Relaxed structures: R-3m B6As(01-12) on I-42d CuGaS2(101)

2 cells of B6As(01-12) on 2 of CuGaS2(101), with [01-1-1] along [010]; the film is strained by −0.1% and −4.3% in the plane and +1.0% along its normal. The learned potential PET-MAD placed the film on the substrate, for up to three pairs of terminations. DFT then relaxed up to 6 Å on each side of the interface, with the rest of the substrate held and the rest of the film rigid, and the same atoms of each slab alone.

The interface (20 As, 120 B, 20 Cu, 20 Ga and 40 S atoms), relaxed in r2SCAN+rVV10:
220
Lattice="5.3055 0 0 0 11.7306 0 0 0 56" pbc="T T F"
S 3.659 1.563 6.779
S 1.006 7.428 6.779
Cu 5.232 0.267 7.333
Cu 2.58 6.132 7.333
Cu 5.001 2.854 7.985
Cu 2.348 8.719 7.985
S 4.074 4.95 8.285
S 1.421 10.816 8.285
Ga 2.738 0.956 8.736
Ga 0.085 6.821 8.736
S 1.361 2.685 9.442
S 4.013 8.55 9.442
Ga 2.645 4.486 10.031
Ga 5.298 10.351 10.031
S 3.971 0.38 10.616
S 1.318 6.245 10.616
Cu 0.001 2.138 11.193
Cu 2.654 8.004 11.193
S 3.982 3.899 11.792
S 1.329 9.764 11.792
Cu 0 5.665 12.384
Cu 2.653 11.53 12.384
S 1.326 1.565 12.973
S 3.979 7.43 12.973
Ga 2.653 3.332 13.567
Ga 0 9.197 13.567
S 1.324 5.098 14.158
S 3.977 10.964 14.158
Ga 0 0.999 14.75
Ga 2.653 6.865 14.75
S 3.979 2.767 15.343
S 1.326 8.632 15.343
Cu 0 4.532 15.932
Cu 2.653 10.397 15.932
S 1.329 0.433 16.524
S 3.982 6.298 16.524
Cu 2.653 2.199 17.116
Cu 0 8.065 17.116
S 1.326 3.964 17.705
S 3.979 9.83 17.705
Ga 2.653 5.732 18.299
Ga 0 11.597 18.299
S 3.977 1.633 18.89
S 1.324 7.498 18.89
Ga 0 3.399 19.482
Ga 2.653 9.264 19.482
S 3.979 5.166 20.075
S 1.326 11.032 20.075
Cu 2.653 1.066 20.664
Cu 0 6.931 20.664
S 1.329 2.832 21.256
S 3.982 8.698 21.256
Cu 2.653 4.599 21.847
Cu 0 10.464 21.847
S 3.979 0.499 22.437
S 1.326 6.364 22.437
Ga 0 2.266 23.03
Ga 2.653 8.131 23.03
S 3.977 4.032 23.622
S 1.324 9.898 23.622
Ga 5.295 5.806 24.188
Ga 2.66 11.649 24.17
S 1.336 1.674 24.802
S 4.031 7.599 24.81
Cu 2.57 3.498 25.343
Cu 0.093 9.323 25.537
S 3.914 11.067 25.923
S 1.316 5.286 25.969
Cu 2.442 7.197 26.3
Cu 5.245 1.073 26.446
S 4.016 2.856 26.966
S 1.405 8.762 27.418
Ga 5.174 4.723 27.645
Ga 2.533 10.678 27.782
S 1.421 0.77 28.72
Ga 2.958 2.457 28.88
S 3.878 5.971 28.911
S 4.405 10.586 28.886
S 1.178 3.785 29.229
Ga 1.45 8.424 29.802
B 1.031 0.261 30.615
B 4.751 5.685 30.572
B 4.793 11.166 30.587
B 0.972 4.839 30.726
B 0.97 6.6 30.796
B 1.016 10.255 30.836
As 3.893 2.581 31.063
As 3.672 8.453 31.141
B 4.873 0.925 31.51
B 4.817 4.246 31.599
B 4.788 6.946 31.723
B 4.822 9.931 31.759
B 2.063 5.602 31.941
B 2.105 11.288 31.919
B 3.852 11.337 32.122
B 3.808 5.56 32.153
B 1.117 0.971 32.277
B 1.063 4.199 32.357
B 1.033 6.911 32.504
B 1.068 9.993 32.531
As 2.137 2.588 32.734
As 2.133 8.441 32.941
B 4.94 0.598 33.301
B 4.903 4.599 33.353
B 4.897 6.443 33.408
B 4.928 10.475 33.408
B 1.123 11.415 33.439
B 1.091 5.512 33.46
B 4.53 1.679 34.639
B 3.026 2.591 34.575
B 3.05 8.458 34.637
B 4.521 3.511 34.658
B 4.529 7.532 34.695
B 4.532 9.392 34.698
As 2.042 5.523 35.202
As 2.046 11.398 35.199
B 3.073 1.257 35.644
B 3.074 3.931 35.645
B 3.073 7.122 35.644
B 3.074 9.796 35.645
B 0.32 2.591 35.894
B 0.32 8.457 35.894
B 2.064 2.594 36.142
B 2.064 8.459 36.142
B 4.614 1.256 36.392
B 4.619 3.928 36.392
B 4.614 7.121 36.392
B 4.619 9.793 36.392
As 0.339 5.526 36.843
As 0.339 11.391 36.843
B 3.158 1.673 37.369
B 4.657 2.592 37.437
B 3.158 3.512 37.371
B 3.158 7.538 37.369
B 4.657 8.457 37.437
B 3.158 9.377 37.371
B 1.262 5.527 38.599
B 1.262 11.392 38.599
B 2.762 0.58 38.666
B 2.759 4.607 38.666
B 2.762 6.445 38.666
B 2.759 10.472 38.666
As 0.272 2.594 39.194
As 0.272 8.459 39.194
B 1.302 0.998 39.644
B 1.302 4.189 39.644
B 1.302 6.864 39.644
B 1.302 10.055 39.644
B 3.855 5.524 39.893
B 3.855 11.389 39.893
B 0.293 5.526 40.141
B 0.293 11.392 40.141
B 2.848 0.995 40.391
B 2.843 4.189 40.391
B 2.848 6.86 40.391
B 2.843 10.054 40.391
As 3.874 2.593 40.842
As 3.874 8.459 40.842
B 1.387 0.579 41.37
B 1.386 4.606 41.368
B 2.885 5.524 41.436
B 1.387 6.444 41.37
B 1.386 10.471 41.368
B 2.885 11.389 41.436
B 4.796 2.594 42.598
B 4.796 8.46 42.598
B 0.988 1.674 42.665
B 0.991 3.512 42.665
B 0.988 7.54 42.665
B 0.991 9.378 42.665
As 3.807 5.526 43.193
As 3.807 11.392 43.193
B 4.836 1.257 43.643
B 4.837 3.931 43.644
B 4.836 7.122 43.643
B 4.837 9.796 43.644
B 2.083 2.591 43.893
B 2.083 8.457 43.893
B 3.828 2.594 44.14
B 3.828 8.459 44.14
B 1.072 1.256 44.39
B 1.077 3.928 44.39
B 1.072 7.121 44.39
B 1.077 9.793 44.39
As 2.11 5.525 44.837
As 2.11 11.39 44.837
B 4.924 1.668 45.357
B 1.098 2.592 45.428
B 4.925 3.519 45.358
B 4.924 7.533 45.357
B 1.098 8.457 45.428
B 4.925 9.384 45.358
B 3.062 5.526 46.586
B 3.062 11.392 46.586
B 4.551 0.589 46.666
B 4.55 4.597 46.669
B 4.551 6.454 46.666
B 4.55 10.462 46.669
As 1.958 2.595 47.209
As 1.958 8.461 47.209
B 3.087 1.063 47.579
B 3.088 4.127 47.582
B 3.087 6.929 47.579
B 3.088 9.992 47.582
B 0.345 5.527 47.894
B 0.345 11.392 47.894
B 2.064 5.528 48.083
B 2.064 11.393 48.083
B 4.663 1.099 48.393
B 4.666 4.089 48.396
B 4.663 6.964 48.393
B 4.666 9.954 48.396
As 0.486 2.591 49.116
As 0.486 8.457 49.116
B 3.213 0.472 49.16
B 3.216 4.723 49.161
B 3.213 6.337 49.16
B 3.216 10.589 49.161
B 4.604 5.53 49.267
B 4.604 11.395 49.267

The strained slab of R-3m B6As(01-12) alone (20 As and 120 B atoms), relaxed in r2SCAN+rVV10:
140
Lattice="5.3055 0 0 0 11.7306 0 0 0 32" pbc="T T F"
B 4.888 5.527 6.727
B 4.888 11.392 6.727
B 0.952 0.456 6.857
As 3.645 2.594 6.919
B 0.951 4.732 6.857
B 0.951 6.322 6.857
As 3.644 8.46 6.918
B 0.952 10.597 6.857
B 4.802 1.098 7.601
B 4.802 4.09 7.601
B 4.802 6.964 7.601
B 4.802 9.955 7.601
B 2.09 5.527 7.963
B 2.091 11.392 7.963
B 3.817 5.527 8.113
B 3.817 11.392 8.113
B 1.073 1.062 8.438
B 1.072 4.126 8.439
B 1.072 6.928 8.439
B 1.073 9.991 8.438
As 2.193 2.594 8.81
As 2.194 8.459 8.81
B 4.912 0.589 9.34
B 4.912 4.599 9.34
B 4.912 6.454 9.34
B 4.913 10.464 9.34
B 1.087 5.527 9.446
B 1.088 11.392 9.446
B 3.041 2.595 10.587
B 3.041 8.46 10.587
B 4.527 1.671 10.656
B 4.527 3.517 10.657
B 4.527 7.536 10.656
B 4.527 9.382 10.657
As 2.041 5.527 11.187
As 2.041 11.392 11.187
B 3.074 1.258 11.626
B 3.075 3.932 11.627
B 3.074 7.123 11.626
B 3.075 9.797 11.627
B 0.321 2.592 11.876
B 0.321 8.457 11.876
B 2.065 2.595 12.124
B 2.065 8.46 12.124
B 4.615 1.257 12.373
B 4.62 3.928 12.374
B 4.615 7.122 12.373
B 4.62 9.794 12.374
As 0.34 5.527 12.825
As 0.34 11.392 12.825
B 3.159 1.674 13.351
B 4.657 2.592 13.419
B 3.159 3.513 13.353
B 3.159 7.539 13.351
B 4.657 8.458 13.419
B 3.159 9.378 13.353
B 2.763 0.581 14.648
B 2.76 4.608 14.648
B 1.263 5.528 14.581
B 2.763 6.446 14.648
B 2.76 10.473 14.648
B 1.263 11.393 14.581
As 0.273 2.594 15.176
As 0.273 8.46 15.176
B 1.303 0.999 15.626
B 1.302 4.19 15.626
B 1.303 6.864 15.626
B 1.302 10.056 15.626
B 3.856 5.525 15.875
B 3.856 11.39 15.875
B 0.294 5.527 16.123
B 0.294 11.393 16.123
B 2.849 0.996 16.373
B 2.844 4.19 16.373
B 2.849 6.861 16.373
B 2.844 10.055 16.373
As 3.875 2.594 16.824
As 3.875 8.46 16.824
B 1.387 4.607 17.35
B 1.387 10.472 17.35
B 1.388 0.58 17.352
B 2.886 5.525 17.418
B 1.388 6.445 17.352
B 2.886 11.39 17.418
B 0.989 1.675 18.647
B 4.797 2.595 18.58
B 0.992 3.513 18.647
B 0.989 7.54 18.647
B 4.797 8.461 18.58
B 0.992 9.379 18.647
As 3.808 5.527 19.175
As 3.808 11.392 19.175
B 4.837 1.258 19.625
B 4.838 3.932 19.626
B 4.837 7.123 19.625
B 4.838 9.797 19.626
B 2.084 2.592 19.875
B 2.084 8.457 19.875
B 3.828 2.595 20.122
B 3.828 8.46 20.122
B 1.073 1.257 20.372
B 1.078 3.928 20.372
B 1.073 7.122 20.372
B 1.078 9.794 20.372
As 2.111 5.526 20.819
As 2.111 11.391 20.819
B 4.925 1.669 21.339
B 4.926 3.52 21.34
B 4.925 7.534 21.339
B 4.926 9.385 21.34
B 1.099 2.593 21.41
B 1.099 8.458 21.41
B 4.552 0.59 22.648
B 3.063 5.527 22.568
B 4.552 6.455 22.648
B 3.063 11.392 22.568
B 4.551 4.598 22.651
B 4.551 10.463 22.651
As 1.958 2.596 23.191
As 1.958 8.462 23.191
B 3.088 1.064 23.561
B 3.089 4.127 23.564
B 3.088 6.93 23.561
B 3.089 9.993 23.564
B 0.346 5.528 23.876
B 0.346 11.393 23.876
B 2.065 5.529 24.065
B 2.065 11.394 24.065
B 4.664 1.099 24.375
B 4.667 4.09 24.378
B 4.664 6.965 24.375
B 4.667 9.955 24.378
B 3.214 0.473 25.142
As 0.487 2.592 25.098
B 3.216 4.724 25.143
B 3.214 6.338 25.142
As 0.487 8.458 25.098
B 3.216 10.59 25.143
B 4.604 5.531 25.249
B 4.604 11.396 25.249

The interface (20 As, 120 B, 20 Cu, 20 Ga and 40 S atoms), relaxed in r2SCAN+rVV10:
220
Lattice="5.3055 0 0 0 11.7306 0 0 0 56" pbc="T T F"
S 3.98 5.031 6.718
S 1.327 10.896 6.718
S 1.266 2.735 7.705
S 3.919 8.601 7.705
Ga 2.272 0.771 7.843
Ga 4.925 6.636 7.843
Ga 2.645 4.394 8.397
Ga 5.298 10.259 8.397
S 4.054 0.371 9.126
S 1.401 6.236 9.126
Cu 0.099 2.175 9.586
Cu 2.752 8.04 9.586
S 3.967 3.873 10.227
S 1.314 9.738 10.227
Cu 5.272 5.646 10.808
Cu 2.62 11.511 10.808
S 1.327 1.569 11.42
S 3.98 7.435 11.42
Ga 2.653 3.332 12.009
Ga 0 9.197 12.009
S 1.324 5.098 12.601
S 3.977 10.964 12.601
Ga 0 0.999 13.192
Ga 2.653 6.865 13.192
S 3.979 2.767 13.786
S 1.326 8.632 13.786
Cu 0 4.532 14.375
Cu 2.653 10.397 14.375
S 1.329 0.433 14.967
S 3.982 6.298 14.967
Cu 2.653 2.199 15.558
Cu 0 8.065 15.558
S 1.326 3.964 16.148
S 3.979 9.83 16.148
Ga 2.653 5.732 16.741
Ga 0 11.597 16.741
S 3.977 1.633 17.333
S 1.324 7.498 17.333
Ga 0 3.399 17.924
Ga 2.653 9.264 17.924
S 3.979 5.166 18.518
S 1.326 11.032 18.518
Cu 2.653 1.066 19.107
Cu 0 6.931 19.107
S 1.329 2.832 19.699
S 3.982 8.698 19.699
Cu 2.653 4.599 20.29
Cu 0 10.464 20.29
S 3.979 0.499 20.88
S 1.326 6.364 20.88
Ga 0 2.266 21.473
Ga 2.653 8.131 21.473
S 3.977 4.032 22.065
S 1.324 9.898 22.065
Ga 0 5.798 22.656
Ga 2.653 11.664 22.656
S 1.326 1.701 23.25
S 3.979 7.566 23.25
Cu 2.653 3.466 23.839
Cu 0 9.331 23.839
S 1.317 5.241 24.385
S 3.979 11.102 24.455
Cu 2.63 7.008 25.008
Cu 0.112 1.058 25.099
S 4.021 2.826 25.524
S 1.313 8.762 25.636
Ga 5.171 4.729 26.074
Ga 2.665 10.505 26.237
S 3.841 6.398 26.829
S 1.356 0.534 26.969
Ga 2.698 2.388 27.319
Ga 5.28 8.07 27.387
S 1.364 4.198 27.656
S 4.087 10.006 27.999
Cu 5.202 0.066 28.916
Cu 0.626 2.489 28.945
S 1.262 7.337 29.084
S 3.763 3.187 29.22
Cu 2.753 5.359 29.354
Cu 2.728 9.118 29.506
B 0.189 1.31 30.631
B 0.146 7.234 30.641
B 4.072 0.494 30.825
B 3.987 2.202 30.813
B 3.923 6.375 30.821
B 3.926 8.057 30.842
As 1.252 4.334 31.116
As 1.254 10.12 31.092
B 0.185 2.724 31.659
B 0.102 5.834 31.67
B 0.106 8.607 31.685
B 0.184 11.681 31.707
B 2.894 1.326 31.962
B 2.863 7.207 32.042
B 1.163 1.326 32.168
B 1.106 7.216 32.189
B 3.907 2.716 32.451
B 3.878 5.845 32.487
B 3.877 8.57 32.501
B 3.917 11.678 32.452
As 2.821 4.273 32.894
As 2.813 10.137 32.893
B 0.06 0.404 33.418
B 0.065 2.259 33.384
B 0.033 6.286 33.408
B 0.03 8.131 33.413
B 3.875 1.333 33.474
B 3.851 7.204 33.53
B 0.439 3.349 34.713
B 1.929 4.271 34.653
B 0.436 5.194 34.714
B 0.435 9.216 34.719
B 1.926 10.14 34.654
B 0.435 11.059 34.726
As 2.923 1.338 35.236
As 2.916 7.203 35.264
B 1.89 2.934 35.69
B 1.889 5.608 35.691
B 1.89 8.8 35.69
B 1.889 11.474 35.691
B 4.642 4.269 35.94
B 4.642 10.134 35.94
B 2.898 4.271 36.188
B 2.898 10.137 36.188
B 0.348 2.934 36.438
B 0.343 5.605 36.438
B 0.348 8.799 36.438
B 0.343 11.47 36.438
As 4.623 1.338 36.889
As 4.623 7.204 36.889
B 1.805 3.351 37.415
B 1.804 5.189 37.417
B 1.805 9.216 37.415
B 1.804 11.055 37.417
B 0.306 4.269 37.483
B 0.306 10.134 37.483
B 3.7 1.339 38.645
B 3.7 7.205 38.645
B 2.203 0.419 38.712
B 2.2 2.257 38.712
B 2.203 6.285 38.712
B 2.2 8.123 38.712
As 4.69 4.271 39.24
As 4.69 10.136 39.24
B 3.661 0.002 39.69
B 3.66 2.676 39.69
B 3.661 5.867 39.69
B 3.66 8.541 39.69
B 1.108 1.336 39.939
B 1.108 7.201 39.939
B 4.669 1.339 40.187
B 4.669 7.204 40.187
B 2.119 0.001 40.437
B 2.115 2.672 40.437
B 2.119 5.866 40.437
B 2.115 8.538 40.437
As 1.089 4.271 40.888
As 1.089 10.136 40.888
B 3.576 0.418 41.414
B 3.575 2.257 41.416
B 3.576 6.283 41.414
B 3.575 8.122 41.416
B 2.077 1.337 41.482
B 2.077 7.202 41.482
B 0.166 4.272 42.644
B 0.166 10.137 42.644
B 3.974 3.352 42.711
B 3.971 5.19 42.711
B 3.974 9.217 42.711
B 3.971 11.055 42.711
As 1.156 1.339 43.239
As 1.156 7.204 43.239
B 0.127 2.934 43.689
B 0.126 5.608 43.69
B 0.127 8.8 43.689
B 0.126 11.474 43.69
B 2.879 4.269 43.939
B 2.879 10.134 43.939
B 1.135 4.271 44.186
B 1.135 10.137 44.186
B 3.89 2.934 44.436
B 3.886 5.605 44.436
B 3.89 8.799 44.436
B 3.886 11.47 44.436
As 2.852 1.337 44.883
As 2.852 7.203 44.883
B 0.038 3.345 45.403
B 0.038 5.196 45.404
B 0.038 9.211 45.403
B 0.038 11.062 45.404
B 3.864 4.27 45.474
B 3.864 10.135 45.474
B 1.901 1.338 46.633
B 1.901 7.204 46.633
B 0.412 0.409 46.715
B 0.411 2.266 46.713
B 0.412 6.275 46.715
B 0.411 8.132 46.713
As 3.005 4.273 47.255
As 3.005 10.139 47.255
B 1.875 2.741 47.625
B 1.874 5.804 47.628
B 1.875 8.606 47.625
B 1.874 11.669 47.628
B 4.617 1.339 47.94
B 4.617 7.205 47.94
B 2.898 1.34 48.129
B 2.898 7.206 48.129
B 0.299 2.776 48.439
B 0.296 5.767 48.442
B 0.299 8.642 48.439
B 0.296 11.632 48.442
B 1.747 0.536 49.207
B 1.749 2.15 49.206
As 4.476 4.269 49.162
B 1.747 6.401 49.207
B 1.749 8.015 49.206
As 4.476 10.134 49.162
B 0.359 1.342 49.313
B 0.359 7.207 49.313
